Relaxed point defects in Cd4Se3S (P-43m)

Each is one defect in a periodic cell, named by the atoms that it adds and removes. Nearby atoms may have rearranged, and its site needn't be the most stable one. Unless it was free, the lattice is the bulk crystal's, which may come from another functional.

Cl in place of one S atom (Cd24ClS5Se18, charge -1), relaxed in r2SCAN:
48
Lattice="-6.0695 -6.0695 6.0695 -6.0695 6.0695 6.0695 -6.0695 0 -12.139" pbc="T T T"
Cd -7.535 1.396 -7.609
Se -8.969 -2.846 -6.145
S -5.97 0.046 -6.126
Se -9.009 2.979 -6.069
Cd -7.485 -1.323 -4.607
Cd -10.732 1.571 -4.598
Cd -10.239 -4.297 -4.389
Se -12.299 3.226 -3.261
Se -12.136 -3.044 -3.076
Se -6.132 -3.022 -3.072
Se -3.093 0.019 -3.064
Se -9.129 0.079 -3.063
Cd -16.409 -1.695 -1.758
Cd -13.589 1.588 -1.584
Cd -10.727 4.542 -1.603
Cd -10.663 -1.45 -1.526
Cd -4.597 -1.508 -1.511
Cd -7.527 1.485 -1.462
Cd -1.764 0.732 -0.759
Cl -17.141 0.288 -0.26
S -12.144 0.064 -0.074
Se -9.148 3.042 -0.059
Se -9.078 -2.958 -0.026
S -6.071 -0.015 0.02
Cd -1.744 -1.189 1.145
Cd -13.583 -1.432 1.425
Cd -10.613 -4.513 1.463
Cd -10.667 1.507 1.472
Cd -4.609 1.517 1.515
Cd -7.644 4.599 1.485
Cd -7.453 -1.546 1.571
Se -12.148 -3.006 3.023
Se -9.107 0.006 2.99
Se -15.073 -0.023 3.101
Se -3.192 -0.012 3.135
Se -6.155 3.049 3.072
Se -6.34 -3.231 3.261
Cd -4.761 -1.59 4.53
Cd -10.656 -1.443 4.592
Cd -13.564 1.495 4.673
Cd -7.64 1.486 4.65
Se -9.148 -3.035 6.048
S -6.061 0.036 6.045
S -12.163 -0.038 6.124
Se -9.309 2.897 6.109
Cd -7.527 -1.509 7.421
Cd -10.837 1.5 7.73
Se -8.977 0.034 8.97

Cl in place of one S atom (Cd48ClS11Se36, charge +1), relaxed in r2SCAN:
96
Lattice="6.0695 12.139 6.0695 6.0695 6.0695 -12.139 -6.0695 12.139 -6.0695" pbc="T T T"
Se 3.038 12.139 -15.168
Se 0.033 15.17 -15.157
Cd 1.482 16.735 -13.578
Se 3.019 9.12 -12.103
S 0.005 12.152 -12.132
Se 3.042 15.176 -12.132
S 0.003 18.218 -12.123
Se 3.034 21.249 -12.141
S 6.069 24.272 -12.138
Cd 4.587 10.697 -10.657
Cd 1.487 13.63 -10.652
Cd -1.48 16.732 -10.653
Cd 4.591 16.734 -10.653
Cd 7.537 19.701 -10.669
Cd 4.582 22.799 -10.653
Cd 1.489 19.701 -10.649
Se 3.02 6.111 -9.09
Se -0.007 9.116 -9.098
Se 6.036 9.125 -9.087
Se 3.032 12.148 -9.097
Se -3.023 12.181 -9.116
Se 0.008 15.187 -9.105
Se 6.063 15.169 -9.106
Se 3.037 18.214 -9.107
Se 9.087 18.175 -9.119
Se 6.072 21.249 -9.101
Se 3.037 24.287 -9.103
Cd 10.503 19.842 -7.703
Cd 1.493 16.735 -7.551
Cd 7.51 16.728 -7.551
Cd 4.581 19.696 -7.56
Cd 1.481 22.794 -7.557
Cd 7.537 22.812 -7.553
Cd 4.589 7.555 -7.51
Cd 1.485 10.662 -7.548
Cd 7.552 10.676 -7.529
Cd -1.44 13.625 -7.55
Cd 4.584 13.627 -7.542
Cd 4.583 25.753 -7.539
Se 3.039 3.047 -6.074
S 0.004 6.082 -6.062
Se 3.033 9.116 -6.061
S 0.015 12.149 -6.065
S 6.061 12.145 -6.064
Se -3.017 15.196 -6.103
Se 3.033 15.179 -6.067
Se 9.086 15.162 -6.101
S 0.005 18.216 -6.076
S 6.051 18.211 -6.071
Se 3.036 21.253 -6.069
Se -3.021 9.102 -6.034
Cd 1.486 7.56 -4.582
Cd -1.44 10.665 -4.586
Cd 4.586 10.664 -4.576
Cd 1.49 13.632 -4.579
Cd 7.532 13.611 -4.576
Cd -1.46 16.747 -4.585
Cd 4.58 16.724 -4.586
Cd 1.493 19.683 -4.603
Cd 7.509 19.689 -4.592
Cd 4.597 22.799 -4.6
Cd -4.423 13.789 -4.424
Cd 10.502 16.58 -4.437
Se 0.033 3.05 -3.048
Se 3.041 6.078 -3.036
Se 0.006 9.106 -3.026
Se 6.07 9.11 -3.035
Se -3.016 12.111 -3.015
Se 3.03 12.144 -3.031
Se -0.002 15.179 -3.034
Se 6.069 15.183 -3.032
Se 3.034 18.218 -3.03
Se -0.031 21.234 -3.048
Cd 1.626 22.658 -1.628
Cd 1.481 4.628 -1.482
Cd -1.483 7.558 -1.482
Cd 4.596 7.558 -1.484
Cd 1.485 10.664 -1.477
Cd -1.465 13.635 -1.464
Cd 4.577 13.625 -1.486
Cd 1.485 16.729 -1.485
Cd 7.535 16.729 -1.47
Cd -1.481 19.66 -1.481
Cd 4.597 19.684 -1.484
Cl 0.001 0.006 0.001
S -0.001 6.084 0.001
Se 3.032 9.1 -0.005
S 0.002 12.139 0.003
S 6.065 12.142 -0.015
Se 3.036 15.179 0.005
Cd 4.587 10.658 1.444
Cd 7.545 13.619 1.442
Cd 1.483 7.557 1.484
Cd 4.584 16.742 1.47
Cd 1.478 19.665 1.479
Se 3.029 6.064 3.03
